Relaxed crystal structures

Ca4In2O (I41/amd), relaxed in r2SCAN+rVV10:
{"group": "I4_1/amd", "origin": 2, "cell": {"a": 4.899, "c": 27.473}, "sites": [["Ca", "8e", 0, 0.25, 0.1255], ["Ca", "8e", 0, 0.25, 0.7901], ["In", "8e", 0, 0.25, 0.2881], ["O", "4a", 0, 0.75, 0.125]]}

Ca4Sn2O (I41/amd), relaxed in r2SCAN+rVV10:
{"group": "I4_1/amd", "origin": 2, "cell": {"a": 4.748, "c": 29.721}, "sites": [["Ca", "8e", 0, 0.25, 0.1224], ["Ca", "8e", 0, 0.25, 0.7918], ["Sn", "8e", 0, 0.25, 0.2957], ["O", "4a", 0, 0.75, 0.125]]}

Ca5MgO6 (C2/m), relaxed in r2SCAN+rVV10:
{"group": "C2/m", "cell": {"a": 5.754, "b": 9.972, "c": 5.745, "beta": 109.47}, "sites": [["Ca", "2a", 0, 0, 0], ["Ca", "4g", 0, 0.3351, 0], ["Ca", "4h", 0, 0.1669, 0.5], ["Mg", "2d", 0, 0.5, 0.5], ["O", "4i", 0.2617, 0, 0.7398], ["O", "8j", 0.2411, 0.3401, 0.7435]]}
